Relaxed surfaces of MgAl2Se2S2 (R-3m)

Miller indices refer to the conventional cell with roughly a = 3.8 Å, c = 40.1 Å. A slab's termination, or an adsorbate's site, needn't be the most stable one. Unless it was free, the lattice is the bulk crystal's, which may come from another functional.

A (0001) slab (2 Al, 1 Mg, 2 S and 2 Se atoms), relaxed in r2SCAN+rVV10:
7
Lattice="3.7994 0 0 -1.8997 3.2903 0 0 0 23.4972" pbc="T T F"
Se 0 0 7.16
Al 1.9 1.097 8.246
S 1.9 1.097 10.407
Mg 0 0 11.749
S 0 2.194 13.09
Al 0 2.194 15.251
Se 0 0 16.337
